Relaxed point defects in ScNbO4 (P2/c)

Each is one defect in a periodic cell, named by the atoms that it adds and removes. Nearby atoms may have rearranged, and its site needn't be the most stable one. Unless it was free, the lattice is the bulk crystal's, which may come from another functional.

Zr in place of one Nb atom (Nb39O160Sc40Zr, charge -1), relaxed in r2SCAN:
240
Lattice="-14.5506 0 5.1156 -9.5558 -11.3769 -5.0761 9.5558 -11.3769 5.0761" pbc="T T T"
Nb -7.166 -13.169 -3.807
Sc -9.567 -10.333 -3.8
O -10.727 -12.003 -2.982
O -5.902 -12.012 -2.998
O -6.117 -14.819 -2.852
O -10.947 -9.133 -2.85
O -6.094 -9.143 -2.824
O -8.263 -13.639 -2.215
O -13.295 -10.76 -2.063
O -8.471 -10.778 -2.071
O -8.29 -7.979 -2.138
Sc -4.801 -18.11 -1.264
Nb -12.03 -15.281 -1.251
Nb -7.211 -15.283 -1.259
Nb -2.407 -15.272 -1.276
Sc -9.619 -12.424 -1.255
Sc -4.808 -12.407 -1.259
Nb -12.031 -9.597 -1.253
Nb -7.23 -9.58 -1.267
Sc -9.614 -6.741 -1.255
Sc -4.807 -6.732 -1.276
Sc -14.442 -12.425 -1.249
O -1.161 -16.438 -0.473
O -1.125 -10.755 -0.458
O -1.113 -5.064 -0.452
O -10.767 -16.443 -0.443
O -5.951 -16.445 -0.446
O -20.413 -10.778 -0.428
O -15.589 -10.76 -0.435
O -10.769 -10.757 -0.437
O -5.954 -10.755 -0.441
O -5.946 -5.055 -0.426
O -6.161 -19.322 -0.31
O -1.355 -19.32 -0.316
O -15.804 -13.632 -0.293
O -10.979 -13.635 -0.293
O -6.161 -13.634 -0.306
O -1.346 -13.627 -0.322
O -15.793 -7.951 -0.295
O -10.983 -7.951 -0.296
O -6.147 -7.95 -0.28
O -1.331 -7.943 -0.316
O -1.326 -2.244 -0.309
O -3.494 -20.507 0.323
O -13.129 -14.813 0.337
O -8.306 -14.816 0.332
O -3.495 -14.809 0.323
O -13.125 -9.13 0.343
O -3.477 -9.127 0.322
O -3.475 -3.435 0.33
O -17.938 -9.132 0.351
O -8.292 -9.143 0.373
O -8.516 -17.694 0.472
O -3.705 -17.691 0.467
O -22.981 -12.012 0.5
O -18.157 -12.003 0.484
O -13.337 -12.008 0.482
O -8.521 -12.014 0.48
O -3.695 -12.002 0.467
O -13.335 -6.316 0.48
O -8.515 -6.316 0.482
O -3.685 -6.308 0.473
Sc -0.015 -16.056 1.243
Sc -4.844 -21.717 1.283
Nb -7.254 -18.855 1.285
Nb -2.44 -18.854 1.278
Zr 2.389 -18.844 1.269
Sc -14.492 -16.025 1.291
Sc -9.669 -16.025 1.291
Sc -4.847 -16.023 1.284
Nb -16.898 -13.162 1.3
Nb -12.076 -13.17 1.3
Nb -7.252 -13.168 1.29
Nb -2.434 -13.166 1.277
Nb 2.389 -13.16 1.269
Sc -19.317 -10.333 1.302
Sc -14.485 -10.34 1.294
Sc -9.661 -10.342 1.296
Sc -4.852 -10.331 1.271
Sc -0.024 -10.336 1.27
Nb -16.888 -7.477 1.299
Nb -12.073 -7.478 1.293
Nb -7.25 -7.48 1.291
Nb -2.431 -7.474 1.273
Nb 2.389 -7.478 1.269
Sc -9.66 -4.648 1.286
Sc -4.837 -4.648 1.286
Sc -0.018 -4.648 1.277
Nb -7.252 -1.793 1.278
Nb -2.429 -1.785 1.278
O -15.643 -17.685 2.105
O -10.813 -17.693 2.096
O -5.993 -17.693 2.098
O -1.194 -17.694 2.104
O 3.724 -17.635 2.128
O -15.633 -12.005 2.113
O -10.815 -12.006 2.111
O -5.994 -12.003 2.101
O -1.169 -12.005 2.087
O 3.651 -11.995 2.083
O -15.623 -6.314 2.111
O -10.812 -6.317 2.106
O -5.99 -6.312 2.106
O -1.166 -6.314 2.089
O 3.649 -6.315 2.081
O -5.991 -0.632 2.096
O -6.203 -20.507 2.235
O -15.854 -14.813 2.248
O -6.205 -14.815 2.241
O -1.388 -14.818 2.224
O 3.447 -14.794 2.227
O -11.022 -9.128 2.25
O -1.379 -9.128 2.227
O 3.44 -9.125 2.223
O -11.022 -3.44 2.246
O -6.2 -3.437 2.24
O -1.377 -3.436 2.233
O -11.028 -14.818 2.254
O -15.835 -9.131 2.254
O -6.195 -9.125 2.257
O -13.182 -19.327 2.858
O -8.345 -19.328 2.874
O -3.534 -19.328 2.873
O -18.002 -13.62 2.887
O -13.173 -13.632 2.886
O -8.35 -13.632 2.882
O -3.528 -13.63 2.871
O 1.297 -13.631 2.862
O -17.972 -7.943 2.894
O -13.167 -7.945 2.888
O -8.345 -7.944 2.892
O -3.526 -7.944 2.864
O 1.294 -7.945 2.861
O -8.349 -2.258 2.871
O -3.524 -2.255 2.871
O -8.559 -22.134 3.015
O 1.091 -16.457 2.993
O -18.216 -16.441 3.03
O -13.383 -16.432 3.003
O -8.559 -16.439 3.013
O -3.741 -16.443 3.011
O -18.198 -10.755 3.03
O -13.379 -10.756 3.025
O -8.558 -10.759 3.027
O -3.74 -10.754 3.004
O 1.083 -10.754 3
O -13.378 -5.067 3.024
O -8.561 -5.066 3.02
O -3.734 -5.067 3.016
O 1.085 -5.07 3.005
O -18.168 -5.061 3.051
Nb -12.098 -20.957 3.845
Nb -7.297 -20.974 3.831
Sc -9.713 -18.118 3.833
Sc -4.886 -18.11 3.827
Nb -12.126 -15.295 3.849
Nb -7.303 -15.284 3.839
Nb -2.47 -15.284 3.815
Nb 2.353 -15.295 3.804
Sc -14.529 -12.422 3.845
Sc -9.709 -12.424 3.839
Sc -4.886 -12.417 3.827
Sc -0.064 -12.424 3.815
Sc 4.757 -12.422 3.809
Nb -16.938 -9.593 3.843
Nb -12.118 -9.595 3.839
Nb -7.296 -9.595 3.838
Nb -2.476 -9.595 3.816
Nb 2.346 -9.595 3.815
Nb 7.166 -9.593 3.811
Sc -14.527 -6.733 3.842
Sc -9.705 -6.736 3.836
Sc -4.886 -6.739 3.827
Sc -0.067 -6.736 3.819
Nb -12.117 -3.906 3.837
Nb -7.299 -3.904 3.829
Sc -9.708 -1.047 3.834
Sc -14.521 -18.108 3.854
Nb -16.922 -3.895 3.854
O -6.031 -16.443 4.642
O -1.214 -16.439 4.641
O -1.214 -10.759 4.627
O 3.607 -10.756 4.628
O 8.426 -10.755 4.624
O -10.858 -5.07 4.649
O -6.038 -5.067 4.637
O -11.039 -19.355 4.715
O -10.863 -16.456 4.66
O -10.856 -10.754 4.654
O -6.032 -10.754 4.65
O -11.069 -13.631 4.792
O -6.244 -13.63 4.783
O -1.422 -13.633 4.773
O 3.401 -13.632 4.768
O -11.066 -7.945 4.793
O -6.246 -7.944 4.79
O -1.427 -7.944 4.762
O -11.065 -2.262 4.793
O -13.234 -20.52 5.402
O -13.22 -14.793 5.427
O -8.385 -14.817 5.43
O -3.568 -14.814 5.412
O 1.255 -14.818 5.4
O -13.213 -9.125 5.431
O -8.394 -9.128 5.427
O -3.578 -9.125 5.397
O 1.25 -9.127 5.404
O -13.211 -3.442 5.43
O -8.395 -3.436 5.421
O -13.496 -17.634 5.526
O 1.043 -12.006 5.543
O 5.861 -12.005 5.541
O -3.782 -6.312 5.548
O -8.578 -17.693 5.55
O -13.424 -11.995 5.572
O -8.603 -12.005 5.567
O -3.778 -12.003 5.553
O -13.421 -6.315 5.573
O -8.606 -6.314 5.565
Sc -9.758 -16.056 6.411
Sc -4.926 -16.023 6.37
Nb -7.338 -13.166 6.377
Nb -2.52 -13.168 6.364
Sc -9.749 -10.336 6.384
Sc -4.92 -10.331 6.383
Sc -0.112 -10.342 6.358
Nb -7.341 -7.474 6.38
Nb -2.522 -7.48 6.364
Sc -9.755 -4.648 6.376
O -6.077 -12.002 7.187
O -1.25 -12.014 7.174
O -6.278 -14.809 7.331
O -6.296 -9.127 7.331
O -1.481 -9.144 7.281
O -8.426 -13.627 7.976
O -3.611 -13.634 7.96
O -8.44 -7.943 7.97
O -8.648 -10.755 8.112
O -3.819 -10.755 8.095
Sc -4.964 -12.407 8.913

C in place of one O atom (CNb16O63Sc16, charge +2), loosely relaxed in r2SCAN:
96
Lattice="9.6426 -5.6885 -0.0158 -9.6426 -5.6885 0.0158 0.1735 -5.6885 -10.1837" pbc="T T T"
O -3.263 -14.825 -9.886
O 1.164 -11.821 -9.89
O -3.37 -9.105 -9.867
O 1.467 -9.056 -9.929
O -3.489 -12.057 -9.767
O 6.108 -11.99 -9.75
O 1.34 -6.239 -9.73
C 2.634 -14.543 -9.464
Sc 0.062 -10.231 -8.984
Sc 0.063 -16.132 -8.861
Nb -2.2 -13.184 -8.924
Sc -4.584 -10.477 -8.935
Sc 5.015 -10.282 -8.894
Nb -2.319 -7.488 -8.902
Nb 2.559 -7.485 -8.927
Nb 2.359 -12.604 -8.714
O -6.271 -9.336 -8.325
O -5.794 -12.058 -8.098
O -0.993 -11.972 -8.111
O -1.014 -6.321 -8.092
O 3.97 -11.912 -8.02
O -1.161 -14.792 -7.935
O -1.253 -9.108 -7.929
O 3.62 -9.106 -7.936
O 1.397 -10.899 -7.38
O 1.429 -8.003 -7.351
O 6.31 -7.953 -7.362
O 1.468 -13.594 -7.257
O -3.407 -7.98 -7.318
O -3.56 -10.791 -7.175
O 6.132 -10.747 -7.183
O 1.227 -5.087 -7.173
Nb -7.186 -9.579 -6.359
Nb 2.516 -9.613 -6.379
Nb 7.351 -9.568 -6.357
Sc 4.928 -6.782 -6.377
Sc 0.05 -12.406 -6.344
Nb -2.332 -9.607 -6.347
Sc 0.101 -6.769 -6.347
Sc -4.655 -6.705 -6.313
O -5.857 -10.72 -5.63
O -1.022 -10.742 -5.556
O -1.034 -5.068 -5.568
O 3.779 -10.731 -5.542
O -6.077 -7.955 -5.467
O -1.272 -7.959 -5.411
O 3.537 -7.951 -5.395
O 8.391 -7.935 -5.386
O 1.42 -9.159 -4.786
O -3.425 -9.124 -4.767
O 6.232 -9.092 -4.788
O 1.426 -3.48 -4.798
O 1.222 -12.005 -4.657
O -3.595 -6.291 -4.594
O 1.192 -6.348 -4.611
O 6.015 -6.304 -4.649
Sc -4.789 -10.359 -3.838
Sc 0.056 -10.362 -3.809
Sc 4.908 -10.324 -3.831
Nb -7.151 -7.477 -3.836
Nb -2.354 -7.497 -3.822
Nb 2.448 -7.494 -3.803
Nb 7.274 -7.451 -3.804
Sc 0.016 -4.631 -3.828
O -1.093 -11.994 -2.974
O -5.918 -6.306 -3.02
O -1.112 -6.29 -3.047
O 3.693 -6.306 -2.995
O -6.109 -9.12 -2.853
O -1.276 -9.124 -2.857
O -1.327 -3.412 -2.856
O 3.605 -9.084 -2.809
O 1.386 -2.255 -2.273
O -3.411 -7.98 -2.216
O 6.168 -7.911 -2.216
O 1.151 -10.785 -2.064
O 1.398 -8.005 -2.147
O -3.67 -5.08 -2.087
O 5.948 -5.096 -2.086
O 1.151 -5.049 -2.141
Sc -0.041 -6.726 -1.36
Nb 2.486 -9.696 -1.337
Nb -2.385 -9.638 -1.288
Sc -4.795 -6.798 -1.3
Sc 4.804 -6.704 -1.256
Nb -2.441 -3.892 -1.287
Nb 2.411 -3.917 -1.301
Sc 0.024 -1.099 -1.249
O -5.889 -5.126 -0.5
O -1.209 -5.073 -0.483
O -1.113 -10.783 -0.449
O 3.618 -5.106 -0.391
O -1.239 -8.012 -0.296
O -1.348 -2.286 -0.268
O 3.486 -2.287 -0.319
O 3.289 -7.928 -0.044

C in place of one O atom (CNb16O63Sc16, charge +4), loosely relaxed in r2SCAN:
96
Lattice="9.6426 -5.6885 -0.0158 -9.6426 -5.6885 0.0158 0.1735 -5.6885 -10.1837" pbc="T T T"
O -3.267 -14.788 -9.883
O -3.378 -9.066 -9.854
O 1.492 -9.025 -9.878
O -3.551 -11.981 -9.727
O 1.294 -12.025 -9.737
O 6.103 -11.993 -9.743
O -8.001 -11.741 -9.705
Nb -2.254 -13.121 -8.915
Sc 0.159 -10.292 -8.88
Sc 5.065 -10.34 -8.95
Nb -2.279 -7.479 -8.91
Sc -0.001 -15.986 -8.77
Nb 2.608 -13.024 -8.793
Sc -4.633 -10.325 -8.845
Nb 2.77 -7.739 -8.754
O -5.8 -12.022 -8.068
O -1.005 -11.965 -8.093
O -0.966 -6.283 -8.144
O 3.864 -11.929 -8.03
O -6.112 -9.124 -8.018
O -1.215 -9.082 -7.959
O -1.237 -14.749 -7.897
O 3.682 -9.19 -7.875
O 1.37 -13.706 -7.465
O 1.442 -8.013 -7.33
O -3.363 -7.937 -7.321
O 6.282 -7.923 -7.345
O 1.308 -10.823 -7.196
O 6.092 -10.761 -7.187
O -3.576 -10.73 -7.175
O 1.247 -5.076 -7.197
Sc 0.065 -12.48 -6.372
Nb -2.296 -9.569 -6.357
Sc 0.087 -6.729 -6.398
Sc 4.994 -6.689 -6.361
Nb 2.467 -9.672 -6.257
Nb -7.133 -9.607 -6.342
Nb 7.282 -9.566 -6.33
Sc -4.658 -6.732 -6.294
O -1.053 -10.779 -5.596
O -1.07 -5.059 -5.579
O -5.886 -10.756 -5.51
O 3.781 -10.764 -5.492
O 3.542 -7.897 -5.493
O -1.216 -7.966 -5.398
O -6.104 -7.93 -5.446
O 8.367 -7.947 -5.364
O -8.247 -9.071 -4.806
O -3.403 -9.094 -4.789
O 6.186 -9.084 -4.763
O 1.211 -11.97 -4.669
O 1.442 -9.09 -4.712
O 1.194 -6.219 -4.693
O -3.579 -6.304 -4.59
O 6.025 -6.269 -4.613
Nb 2.511 -7.323 -3.995
Sc -0.001 -10.365 -3.876
Sc 0.012 -4.568 -3.855
Sc 4.94 -10.401 -3.786
Sc -4.734 -10.288 -3.789
Nb -2.296 -7.485 -3.811
Nb 7.247 -7.463 -3.803
Nb -7.17 -7.439 -3.826
O -1.107 -11.983 -2.976
O -5.908 -6.313 -2.954
O 3.707 -6.284 -2.988
O -1.114 -6.249 -3.015
O -1.278 -9.119 -2.863
O 3.577 -9.074 -2.929
O -6.124 -9.098 -2.847
O -1.344 -3.412 -2.831
O 1.283 -7.809 -2.301
O 1.143 -10.692 -2.151
O -3.396 -7.978 -2.217
O 6.15 -7.935 -2.212
O 1.394 -2.203 -2.231
O 5.993 -5.08 -2.055
O 1.126 -4.998 -2.11
O -3.724 -5.068 -1.979
Nb 2.275 -9.254 -1.609
Nb -2.349 -9.613 -1.272
Sc -4.76 -6.843 -1.283
Sc 4.802 -6.717 -1.261
Sc -0.079 -6.567 -1.25
Nb -2.435 -3.872 -1.254
Nb 2.42 -3.896 -1.298
Sc -0.021 -1.045 -1.329
O -1.018 -10.721 -0.427
O 3.645 -5.088 -0.428
O -1.164 -5.01 -0.399
O -1.243 -7.966 -0.27
O 3.237 -8.022 -0.298
O -6.228 -5.223 -0.319
O 3.537 -2.317 -0.273
O -1.359 -2.22 -0.317
C -7.471 -5.085 0.007

C in place of one O atom (CNb16O63Sc16, charge -1, atomic moments summing to 0.7 μB), loosely relaxed in r2SCAN:
96
Lattice="9.6426 -5.6885 -0.0158 -9.6426 -5.6885 0.0158 0.1735 -5.6885 -10.1837" pbc="T T T"
O -3.33 -14.79 -9.863
O 1.516 -14.805 -9.904
O -3.321 -9.104 -9.855
O 1.226 -6.342 -9.93
O 1.455 -9.074 -9.824
O -3.512 -11.995 -9.72
O 1.307 -12.005 -9.699
O 6.112 -11.974 -9.71
Sc 0.197 -16.086 -8.985
Nb -2.255 -13.161 -8.911
Nb 2.596 -13.174 -8.911
Sc -4.668 -10.325 -8.901
Sc 0.17 -10.338 -8.857
Sc 4.941 -10.276 -8.892
Nb -2.258 -7.452 -8.903
Nb 2.357 -7.333 -8.762
O -5.784 -11.993 -8.095
O -0.982 -12.026 -8.084
O 3.815 -11.959 -8.094
O -0.983 -6.317 -8.071
O -1.19 -14.848 -7.983
O -5.958 -9.059 -7.955
O -1.244 -9.139 -7.975
O 3.563 -9.062 -7.938
C 1.646 -5.452 -7.434
O 1.454 -13.711 -7.347
O 1.289 -8.145 -7.319
O -3.338 -7.926 -7.302
O 6.308 -7.948 -7.328
O -3.551 -10.756 -7.181
O 1.297 -10.846 -7.164
O 6.083 -10.738 -7.188
Sc 0.13 -12.468 -6.36
Nb -7.14 -9.659 -6.414
Nb -2.308 -9.588 -6.358
Nb 2.523 -9.631 -6.365
Nb 7.384 -9.6 -6.399
Sc -4.701 -6.723 -6.36
Sc 4.926 -6.717 -6.374
Sc 0.135 -6.77 -6.32
O -1.028 -10.761 -5.594
O -0.966 -5.048 -5.568
O 3.805 -10.756 -5.538
O -5.788 -10.73 -5.542
O -1.245 -7.964 -5.379
O 8.389 -7.96 -5.432
O -6.012 -7.911 -5.358
O 3.542 -7.923 -5.442
O -8.208 -9.148 -4.811
O -3.389 -9.122 -4.757
O 1.435 -9.135 -4.773
O 6.254 -9.143 -4.79
O 1.217 -12.014 -4.638
O -3.583 -6.304 -4.63
O 1.207 -6.32 -4.575
O 6.025 -6.313 -4.643
Sc 0.047 -10.332 -3.859
Sc 4.906 -10.352 -3.806
Sc -4.781 -10.3 -3.813
Nb -7.128 -7.484 -3.835
Nb -2.338 -7.467 -3.791
Nb 2.497 -7.477 -3.814
Nb 7.252 -7.501 -3.844
Sc 0.108 -4.619 -3.779
O -1.124 -11.984 -3.082
O -5.92 -6.293 -2.97
O -1.074 -6.294 -2.99
O 3.743 -6.301 -3.006
O -1.299 -9.119 -2.864
O 3.534 -9.12 -2.884
O -6.101 -9.082 -2.807
O -1.293 -3.421 -2.836
O 1.343 -2.282 -2.288
O -3.451 -7.917 -2.215
O 1.385 -7.932 -2.222
O 6.182 -7.933 -2.235
O 1.151 -10.741 -2.139
O -3.649 -5.064 -2.06
O 5.98 -5.043 -2.095
O 1.179 -5.019 -2.033
Sc -0.035 -1.082 -1.386
Nb -2.397 -9.572 -1.271
Nb 2.41 -9.6 -1.305
Sc 0.05 -6.696 -1.253
Sc 4.84 -6.682 -1.265
Sc -4.861 -6.75 -1.219
Nb -2.392 -3.905 -1.244
Nb 2.421 -3.799 -1.197
O -1.156 -10.762 -0.499
O -5.948 -5.032 -0.449
O -1.125 -5.049 -0.419
O 3.694 -5.01 -0.447
O -1.337 -7.928 -0.328
O 3.478 -7.911 -0.339
O -1.372 -2.23 -0.327
O 3.375 -2.161 -0.266

C in place of one O atom (CNb16O63Sc16, charge +1, atomic moments summing to 0.7 μB), loosely relaxed in r2SCAN:
96
Lattice="9.6426 -5.6885 -0.0158 -9.6426 -5.6885 0.0158 0.1735 -5.6885 -10.1837" pbc="T T T"
O -3.302 -14.822 -9.854
O 1.471 -14.808 -9.873
O -3.297 -9.148 -9.863
O 1.532 -9.129 -9.87
O 6.12 -12.019 -9.757
O -3.545 -12 -9.703
O 1.293 -12.005 -9.731
O 1.3 -6.299 -9.682
Sc 0.109 -16.057 -8.951
Nb -2.207 -13.13 -8.99
Nb 2.591 -7.495 -8.95
Nb 2.554 -13.17 -8.91
Sc 4.985 -10.378 -8.924
Sc -4.702 -10.316 -8.905
Sc 0.152 -10.309 -8.92
Nb -2.285 -7.503 -8.916
O -5.85 -11.991 -8.086
O -1.021 -11.962 -8.095
O 3.837 -12.027 -8.088
O -1.01 -6.352 -8.107
O -1.203 -14.753 -8.041
O -6.134 -9.182 -7.985
O 3.657 -9.14 -7.96
O -1.171 -9.086 -7.884
O 1.527 -7.973 -7.351
O 1.466 -13.565 -7.29
O -3.392 -7.973 -7.33
O 6.287 -7.952 -7.325
O -3.597 -10.758 -7.173
O 6.132 -10.772 -7.175
O 1.264 -10.738 -7.2
C 0.646 -4.735 -6.607
Nb 7.269 -9.435 -6.482
Sc 0.097 -12.351 -6.361
Nb 2.56 -9.621 -6.38
Sc 0.072 -6.994 -6.431
Sc 4.87 -6.683 -6.369
Nb -2.349 -9.602 -6.343
Nb -7.16 -9.483 -6.274
Sc -4.71 -6.75 -6.329
O -0.548 -4.815 -5.919
O -5.94 -10.785 -5.533
O 3.807 -10.776 -5.548
O -1.065 -10.734 -5.525
O -1.253 -13.588 -5.431
O -1.323 -7.95 -5.375
O 3.601 -7.983 -5.41
O -6.112 -7.938 -5.37
O 6.353 -9.214 -4.769
O -3.448 -9.13 -4.765
O 1.406 -9.117 -4.83
O 1.158 -6.392 -4.674
O 1.21 -11.944 -4.629
O -8.195 -9.042 -4.553
O -3.585 -6.31 -4.631
O 6.015 -6.35 -4.649
Sc -4.809 -10.352 -3.825
Sc 0.062 -10.3 -3.809
Sc 4.891 -10.34 -3.807
Nb -2.378 -7.486 -3.768
Nb 2.464 -7.49 -3.847
Nb 7.318 -7.465 -3.829
Sc 0.123 -4.665 -3.795
Nb -7.223 -7.421 -3.744
O -1.084 -11.995 -2.991
O -5.869 -6.299 -2.99
O -1.09 -6.289 -3.047
O 3.705 -6.32 -3.009
O -1.326 -9.129 -2.856
O 3.513 -9.131 -2.874
O -1.26 -3.436 -2.874
O -6.09 -9.105 -2.813
O 1.361 -7.96 -2.257
O 6.208 -7.963 -2.253
O -3.466 -7.958 -2.194
O 1.159 -10.758 -2.083
O -3.631 -5.077 -2.076
O 1.192 -5.067 -2.102
O 5.966 -5.094 -2.12
O 1.418 -2.201 -2.142
Nb -2.444 -9.619 -1.283
Nb 2.414 -9.586 -1.272
Sc 4.829 -6.767 -1.302
Sc -4.808 -6.71 -1.261
Sc 0.05 -6.714 -1.293
Nb -2.366 -3.904 -1.286
Nb 2.476 -3.914 -1.273
Sc 0.004 -1.031 -1.25
O -1.158 -10.76 -0.46
O -1.117 -5.074 -0.464
O 3.7 -5.096 -0.452
O -1.354 -7.908 -0.375
O -5.97 -5.071 -0.45
O 3.475 -7.956 -0.321
O -1.328 -2.276 -0.306
O 3.525 -2.282 -0.315

C in place of one O atom (CNb16O63Sc16, charge +3, atomic moments summing to 0.8 μB), loosely relaxed in r2SCAN:
96
Lattice="9.6426 -5.6885 -0.0158 -9.6426 -5.6885 0.0158 0.1735 -5.6885 -10.1837" pbc="T T T"
C -7.356 -10.692 -10.052
O -3.275 -14.788 -9.875
O -3.357 -9.068 -9.85
O 1.496 -9.047 -9.884
O -8.046 -11.797 -9.768
O -3.551 -11.977 -9.726
O 1.292 -12.04 -9.732
O 6.108 -11.993 -9.74
Nb -2.266 -13.129 -8.919
Sc 0.157 -10.307 -8.895
Sc 5.052 -10.335 -8.947
Nb -2.255 -7.463 -8.91
Sc 0.067 -15.973 -8.788
Nb 2.627 -13.047 -8.817
Sc -4.639 -10.307 -8.847
Nb 2.741 -7.694 -8.787
O -5.811 -12.017 -8.061
O -1.007 -11.973 -8.107
O -0.94 -6.282 -8.145
O 3.852 -11.922 -8.038
O -6.046 -9.08 -7.954
O -1.212 -9.09 -7.967
O -1.227 -14.763 -7.912
O 3.667 -9.165 -7.904
O 1.379 -13.719 -7.47
O 1.439 -8.006 -7.342
O -3.346 -7.92 -7.319
O 6.283 -7.922 -7.344
O 1.295 -10.814 -7.2
O 6.092 -10.758 -7.19
O -3.575 -10.733 -7.168
O 1.272 -5.082 -7.185
Sc 0.071 -12.482 -6.393
Nb -2.3 -9.564 -6.365
Sc 0.105 -6.729 -6.383
Sc 4.977 -6.694 -6.356
Nb 2.467 -9.655 -6.279
Nb -7.12 -9.595 -6.335
Nb 7.299 -9.57 -6.343
Sc -4.669 -6.726 -6.301
O -1.066 -10.786 -5.611
O -1.06 -5.063 -5.577
O 3.778 -10.755 -5.509
O -5.869 -10.744 -5.511
O 3.533 -7.898 -5.479
O -1.221 -7.962 -5.396
O -6.104 -7.915 -5.424
O 8.369 -7.947 -5.382
O -8.241 -9.082 -4.795
O -3.404 -9.096 -4.785
O 6.196 -9.093 -4.775
O 1.195 -11.985 -4.681
O 1.421 -9.105 -4.747
O 1.199 -6.252 -4.668
O -3.593 -6.303 -4.59
O 6.022 -6.28 -4.612
Sc -0.015 -10.358 -3.893
Nb 2.514 -7.366 -3.934
Sc 4.915 -10.369 -3.79
Sc -4.733 -10.295 -3.783
Nb -2.314 -7.48 -3.81
Nb 7.254 -7.471 -3.809
Nb -7.184 -7.431 -3.818
Sc 0.027 -4.595 -3.847
O -1.116 -11.989 -2.983
O -1.114 -6.262 -3.012
O 3.716 -6.274 -2.986
O -6.121 -9.091 -2.85
O -1.294 -9.121 -2.864
O 3.559 -9.067 -2.95
O -5.93 -6.29 -2.947
O -1.342 -3.427 -2.844
O 1.305 -7.848 -2.285
O 1.107 -10.719 -2.197
O -3.412 -7.959 -2.208
O 6.158 -7.936 -2.217
O 1.382 -2.219 -2.235
O 5.993 -5.074 -2.052
O 1.14 -5.015 -2.107
O -3.733 -5.051 -1.985
Nb 2.274 -9.368 -1.553
Nb -2.352 -9.609 -1.267
Sc -4.777 -6.805 -1.28
Sc 4.8 -6.734 -1.258
Sc -0.049 -6.611 -1.263
Nb -2.425 -3.876 -1.254
Nb 2.427 -3.896 -1.299
Sc -0.005 -1.029 -1.322
O -1.032 -10.716 -0.421
O 3.653 -5.083 -0.432
O -1.154 -5.023 -0.42
O -1.255 -7.964 -0.277
O 3.282 -8.001 -0.3
O 3.535 -2.304 -0.287
O -1.35 -2.221 -0.324
O -6.241 -5.125 -0.225

C in place of one O atom (CNb16O63Sc16, charge -2), loosely relaxed in r2SCAN:
96
Lattice="9.6426 -5.6885 -0.0158 -9.6426 -5.6885 0.0158 0.1735 -5.6885 -10.1837" pbc="T T T"
C 1.335 -14.633 -9.949
O -3.275 -9.146 -9.859
O 1.502 -9.084 -9.878
O 6.154 -12.019 -9.759
O 6.314 -9.149 -9.841
O -3.547 -11.999 -9.697
O 1.373 -11.843 -9.729
O 1.294 -6.303 -9.729
Nb 2.445 -13.292 -9.012
Sc 0.109 -16.074 -8.894
Nb -2.299 -13.178 -8.892
Sc 4.925 -10.437 -8.882
Sc -4.695 -10.308 -8.928
Sc 0.16 -10.328 -8.942
Nb -2.251 -7.502 -8.917
Nb 2.572 -7.456 -8.928
O -5.82 -11.979 -8.088
O -0.996 -12.023 -8.121
O 3.865 -11.992 -8.086
O -0.999 -6.35 -8.067
O 3.608 -9.114 -8.003
O -1.227 -14.821 -7.938
O -6.012 -9.114 -7.908
O -1.197 -9.134 -7.945
O -3.344 -7.945 -7.321
O 1.472 -7.935 -7.346
O 6.278 -7.936 -7.299
O 1.517 -13.578 -7.209
O 6.095 -10.759 -7.166
O -3.558 -10.733 -7.182
O 1.228 -10.736 -7.192
O 1.251 -5.056 -7.166
Sc 0.102 -12.396 -6.372
Nb -2.294 -9.579 -6.351
Nb 2.529 -9.611 -6.413
Nb 7.349 -9.606 -6.353
Sc -4.763 -6.745 -6.402
Sc 4.939 -6.676 -6.387
Nb -7.148 -9.56 -6.344
Sc 0.132 -6.756 -6.333
O 3.779 -10.747 -5.551
O -5.861 -10.734 -5.54
O -1.041 -10.746 -5.541
O 3.584 -7.929 -5.499
O -1.031 -5.078 -5.525
O -1.25 -7.943 -5.394
O 8.391 -7.934 -5.435
O -6.053 -7.959 -5.338
O 1.425 -9.121 -4.851
O -3.391 -9.123 -4.762
O 6.254 -9.129 -4.766
O 1.421 -3.456 -4.732
O 1.214 -12.004 -4.65
O -3.594 -6.319 -4.625
O 1.235 -6.335 -4.642
O 6.04 -6.305 -4.644
Nb 2.564 -7.51 -3.861
Sc -4.775 -10.299 -3.819
Sc 0.099 -10.301 -3.802
Sc 4.874 -10.343 -3.817
Nb -7.186 -7.47 -3.788
Nb -2.351 -7.465 -3.784
Nb 7.302 -7.472 -3.841
Sc 0.097 -4.728 -3.785
O -1.077 -12.005 -3.021
O 3.557 -9.079 -2.967
O -1.053 -6.367 -2.951
O -5.906 -6.314 -2.993
O 3.756 -6.288 -3.031
O -1.275 -3.459 -2.882
O -6.13 -9.124 -2.834
O -1.316 -9.145 -2.847
O 1.366 -7.98 -2.357
O -3.475 -7.937 -2.218
O 6.237 -7.935 -2.234
O 1.367 -2.274 -2.221
O 1.181 -10.795 -2.145
O -3.635 -5.059 -2.078
O 1.198 -5.11 -2.07
O 5.981 -5.051 -2.118
Sc -4.828 -6.68 -1.25
Sc 4.867 -6.719 -1.306
Nb -2.342 -3.917 -1.28
Nb 2.426 -3.921 -1.261
Sc 0.043 -1 -1.296
Nb -2.421 -9.585 -1.245
Nb 2.348 -9.518 -1.208
Sc 0.121 -6.865 -1.172
O -1.174 -10.779 -0.457
O -1.112 -5.096 -0.472
O 3.723 -5.055 -0.487
O 3.552 -7.928 -0.36
O -5.956 -5.049 -0.439
O -1.428 -7.919 -0.338
O -1.306 -2.272 -0.322
O 3.478 -2.238 -0.335
